Relaxed point defects in PbLu2Se4 (Pnma)

Each is one defect in a periodic cell, named by the atoms that it adds and removes. Nearby atoms may have rearranged, and its site needn't be the most stable one. Unless it was free, the lattice is the bulk crystal's, which may come from another functional.

One interstitial H atom (HLu24Pb12Se48, charge +1), loosely relaxed in r2SCAN+rVV10:
85
Lattice="0 -12.0636 0 -12.5588 0 0 0 0 -14.5646" pbc="T T T"
Se -10.994 -9.039 -14.064
Se -11.006 -1.01 -14.064
Se -10.979 -5.022 -14.033
Se -7.424 -5.022 -13.484
Se -7.437 -0.977 -13.477
Se -7.433 -9.08 -13.433
Lu -1.117 -9.03 -13.241
Lu -1.09 -5.024 -13.222
Lu -1.128 -1.01 -13.236
Lu -5.523 -11.063 -12.977
Lu -5.543 -7.045 -12.891
Lu -5.551 -2.996 -12.897
Pb -9.855 -11.066 -12.233
Se -3.732 -5.019 -12.153
Se -3.725 -9.062 -12.149
Se -3.738 -0.979 -12.126
Pb -9.324 -7.029 -12.034
Pb -9.316 -3.017 -12.047
Se -0.37 -11.05 -11.454
Se -0.492 -7.042 -11.423
Se -0.499 -3.001 -11.425
Se -6.725 -11.03 -10.391
Se -6.763 -7.042 -10.409
Se -6.772 -2.981 -10.408
Pb -2.946 -11 -9.759
Pb -3.081 -7.002 -9.81
Pb -3.076 -3.019 -9.812
Se -9.976 -9.062 -9.698
Se -9.992 -5.019 -9.693
Se -10.02 -1.001 -9.704
H -5.666 -11.735 -9.532
Lu -11.798 -7.034 -8.964
Lu -11.821 -3.017 -8.96
Lu -11.785 -11.054 -8.894
Lu -7.354 -5.018 -8.624
Lu -7.388 -8.977 -8.532
Lu -7.472 -1.058 -8.54
Se -1.126 -9.041 -8.355
Se -1.145 -5.03 -8.375
Se -1.143 -0.99 -8.357
Se -4.698 -9.044 -7.809
Se -4.689 -5.014 -7.811
Se -4.731 -0.973 -7.838
Se -7.862 -11.046 -6.74
Se -7.848 -6.992 -6.711
Se -7.865 -3.036 -6.716
Se -11.389 -11.053 -6.182
Se -11.395 -7.033 -6.226
Se -11.401 -3.01 -6.226
Lu -5.187 -11.036 -5.914
Lu -5.158 -7.023 -5.927
Lu -5.176 -3.01 -5.935
Lu -0.722 -9.039 -5.615
Lu -0.725 -5.02 -5.65
Lu -0.724 -0.999 -5.624
Se -2.543 -11.051 -4.885
Se -2.534 -7.029 -4.879
Se -2.543 -3.008 -4.898
Pb -9.494 -5.02 -4.751
Pb -9.456 -9.036 -4.727
Pb -9.47 -0.997 -4.721
Se -5.8 -9.025 -4.119
Se -5.773 -5.012 -4.132
Se -5.789 -1.002 -4.135
Se -12.062 -9.023 -3.151
Se -12.081 -5.024 -3.161
Se -12.072 -1.025 -3.151
Pb -3.201 -9.04 -2.528
Pb -3.191 -5.024 -2.525
Pb -3.193 -1.021 -2.539
Se -8.838 -11.054 -2.384
Se -8.826 -7.03 -2.385
Se -8.829 -3.015 -2.39
Lu -7 -5.023 -1.659
Lu -7.021 -9.04 -1.623
Lu -7.013 -1.01 -1.646
Lu -11.504 -11.056 -1.39
Lu -11.469 -7.004 -1.356
Lu -11.474 -3.043 -1.357
Se -5.121 -11.057 -1.106
Se -5.125 -7.039 -1.056
Se -5.12 -3.013 -1.062
Se -1.596 -11.054 -0.532
Se -1.577 -7.03 -0.539
Se -1.581 -3.014 -0.535

One interstitial H atom (HLu24Pb12Se48, charge -1), loosely relaxed in r2SCAN+rVV10:
85
Lattice="0 -12.0636 0 -12.5588 0 0 0 0 -14.5646" pbc="T T T"
Se -10.989 -9.05 -14.038
Se -11.09 -5.2 -13.942
Se -11.092 -0.834 -13.941
Se -7.437 -9.046 -13.501
Se -7.415 -5.06 -13.528
Se -7.415 -0.967 -13.528
Lu -1.09 -9.048 -13.221
Lu -1.172 -5.025 -13.223
Lu -1.173 -1.005 -13.223
Lu -5.555 -11.037 -12.899
Lu -5.557 -7.058 -12.897
Lu -5.591 -3.017 -12.872
Pb -9.49 -3.016 -12.592
Se -3.732 -9.048 -12.16
Se -3.77 -5.033 -12.155
Se -3.77 -0.999 -12.153
Pb -9.368 -11.087 -11.986
Pb -9.378 -7.011 -11.985
Se -0.541 -11.056 -11.401
Se -0.541 -7.039 -11.403
Se -0.571 -3.014 -11.423
Se -6.762 -11.052 -10.419
Se -6.765 -7.046 -10.42
Se -6.671 -3.018 -10.385
Pb -3.069 -11.07 -9.778
Pb -3.071 -7.03 -9.776
Pb -3.194 -3.02 -9.77
Se -10.021 -9.051 -9.657
Se -10.017 -5.063 -9.654
Se -10.015 -0.973 -9.656
Lu -11.806 -3.018 -9.012
Lu -11.839 -11.074 -8.937
Lu -11.839 -7.029 -8.938
Lu -7.375 -9.048 -8.62
Lu -7.379 -5.018 -8.648
Lu -7.377 -1.017 -8.647
Se -1.168 -9.048 -8.336
Se -1.145 -5.016 -8.312
Se -1.145 -1.018 -8.312
Se -4.698 -9.048 -7.808
Se -4.697 -5.034 -7.803
Se -4.695 -0.998 -7.802
Se -7.83 -11.056 -6.751
Se -7.824 -3.016 -6.753
Se -7.831 -7.039 -6.749
Se -11.394 -11.039 -6.209
Se -11.396 -7.058 -6.208
Se -11.372 -3.018 -6.249
Lu -5.166 -11.055 -5.94
Lu -5.167 -7.039 -5.94
Lu -5.158 -3.015 -5.941
Lu -0.735 -9.048 -5.617
Lu -0.671 -5.023 -5.572
Lu -0.67 -1.007 -5.572
Se -2.522 -11.07 -4.869
Se -2.522 -7.025 -4.871
Se -2.511 -3.015 -4.875
Pb -9.436 -9.052 -4.775
Pb -9.458 -5.029 -4.81
Pb -9.452 -1.011 -4.812
Se -5.775 -9.047 -4.137
Se -5.721 -5.028 -4.136
Se -5.723 -1.001 -4.137
Se -12.051 -9.051 -3.16
Se -11.988 -4.967 -3.097
Se -11.985 -1.07 -3.1
Se -8.716 -3.016 -2.618
Pb -3.186 -9.051 -2.501
Pb -3.128 -5.011 -2.499
Pb -3.126 -1.031 -2.492
Se -8.81 -11.064 -2.399
Se -8.811 -7.032 -2.398
Lu -7.001 -9.048 -1.659
Lu -6.97 -5.029 -1.692
Lu -6.97 -1.003 -1.692
Lu -11.468 -11.049 -1.364
Lu -11.47 -7.054 -1.364
Lu -11.167 -3.016 -1.178
Se -5.111 -11.055 -1.068
Se -5.111 -7.044 -1.067
Se -5.089 -3.018 -1.046
Se -1.587 -11.044 -0.551
Se -1.452 -3.016 -0.56
Se -1.591 -7.051 -0.547
H -9.457 -3.017 -0.024

One interstitial H atom (HLu24Pb12Se48, atomic moments summing to 0.6 μB), relaxed in r2SCAN+rVV10:
85
Lattice="0 -12.0636 0 -12.5588 0 0 0 0 -14.5646" pbc="T T T"
Se -10.979 -9.048 -14.03
Se -11.042 -5.095 -13.974
Se -11.044 -0.939 -13.973
Se -7.431 -9.045 -13.502
Se -7.43 -5.039 -13.517
Se -7.43 -0.986 -13.518
Lu -1.09 -9.048 -13.222
Lu -1.146 -5.035 -13.203
Lu -1.147 -0.995 -13.203
Lu -5.555 -11.045 -12.888
Lu -5.557 -7.049 -12.887
Lu -5.574 -3.015 -12.891
Pb -9.433 -3.011 -12.304
Se -3.73 -9.047 -12.158
Se -3.762 -5.029 -12.142
Se -3.762 -1.003 -12.14
Pb -9.365 -11.051 -12.004
Pb -9.373 -7.035 -12.002
Se -0.509 -11.049 -11.407
Se -0.507 -7.045 -11.408
Se -0.534 -3.015 -11.427
Se -6.774 -11.051 -10.419
Se -6.775 -7.048 -10.419
Se -6.761 -3.019 -10.423
Pb -3.067 -11.061 -9.783
Pb -3.067 -7.038 -9.784
Pb -3.163 -3.018 -9.781
Se -10.009 -9.051 -9.663
Se -10.016 -5.032 -9.692
Se -10.015 -1.003 -9.695
Lu -11.833 -3.017 -8.985
Lu -11.824 -11.072 -8.941
Lu -11.824 -7.031 -8.941
Lu -7.374 -9.048 -8.613
Lu -7.38 -5.025 -8.638
Lu -7.379 -1.011 -8.639
Se -1.142 -9.048 -8.327
Se -1.147 -5.03 -8.328
Se -1.148 -1.003 -8.329
Se -4.7 -9.048 -7.807
Se -4.701 -5.027 -7.818
Se -4.7 -1.006 -7.817
Se -7.839 -3.017 -6.757
Se -7.84 -11.063 -6.741
Se -7.839 -7.034 -6.738
Se -11.377 -11.063 -6.209
Se -11.379 -7.035 -6.208
Se -11.385 -3.017 -6.238
Lu -5.169 -11.06 -5.941
Lu -5.167 -7.034 -5.94
Lu -5.168 -3.016 -5.949
Lu -0.703 -9.048 -5.606
Lu -0.699 -5.023 -5.601
Lu -0.698 -1.006 -5.603
Se -2.525 -11.059 -4.879
Se -2.523 -7.038 -4.879
Se -2.525 -3.014 -4.88
Pb -9.421 -9.052 -4.76
Pb -9.461 -5.046 -4.791
Pb -9.458 -0.994 -4.795
Se -5.758 -9.048 -4.136
Se -5.756 -5.019 -4.138
Se -5.755 -1.012 -4.139
Se -12.034 -9.051 -3.143
Se -12.025 -5.004 -3.123
Se -12.024 -1.032 -3.125
Pb -3.153 -9.059 -2.515
Pb -3.137 -5.031 -2.517
Pb -3.135 -1.025 -2.514
Se -8.804 -11.061 -2.398
Se -8.806 -7.036 -2.398
Se -8.778 -3.017 -2.337
Lu -6.987 -9.048 -1.662
Lu -6.935 -5.071 -1.667
Lu -6.935 -0.966 -1.669
Lu -11.455 -11.055 -1.342
Lu -11.457 -7.044 -1.342
Lu -11.419 -3.016 -1.259
Se -5.089 -11.045 -1.052
Se -5.087 -7.056 -1.051
Se -5.098 -3.02 -1.062
Se -1.568 -11.055 -0.539
Se -1.569 -7.041 -0.536
Se -1.555 -3.017 -0.52
H -9.376 -3.018 -0.41
